Relaxed point defects in Al2BeGeAs4 (I-4)

Each is one defect in a periodic cell, named by the atoms that it adds and removes. Nearby atoms may have rearranged, and its site needn't be the most stable one. Unless it was free, the lattice is the bulk crystal's, which may come from another functional.

One interstitial H atom (Al8As16Be4Ge4H), relaxed in r2SCAN+rVV10 with the lattice free:
33
Lattice="5.5454 5.5492 0.0025 5.5925 -5.5962 -0.0724 -0.0013 16.6437 -10.9826" pbc="T T T"
As 9.937 14.859 -10.077
As 7.037 12.55 -9.757
As 4.067 15.208 -9.718
As 7.015 18.128 -9.736
H 3.514 10.262 -9
Al 5.628 8.251 -8.314
Ge 8.347 11.079 -8.325
Al 5.544 13.89 -8.274
Ge 2.607 11.29 -8.05
As 4.225 6.852 -6.856
As 6.86 9.815 -6.865
As 1.215 9.818 -6.72
As 4.222 12.51 -6.718
Be 5.503 5.554 -5.508
Al 2.766 8.329 -5.538
Al 8.321 8.377 -5.515
Be 5.556 11.122 -5.526
As 6.844 6.879 -4.255
As 4.271 9.77 -4.267
As 4.226 4.266 -4.183
As 1.297 6.888 -4.207
Al 8.375 5.496 -2.914
Ge 5.575 2.759 -2.817
Ge 5.55 8.333 -2.763
Al 2.761 5.579 -2.72
As 7.045 -1.515 -1.355
As 4.116 1.388 -1.419
As 7.089 4.062 -1.409
As 9.688 1.449 -1.346
Be 2.82 -2.774 -0.052
Be 2.79 2.678 -0.113
Al 5.641 5.546 -0.096
Al 5.574 -0.031 -0.049
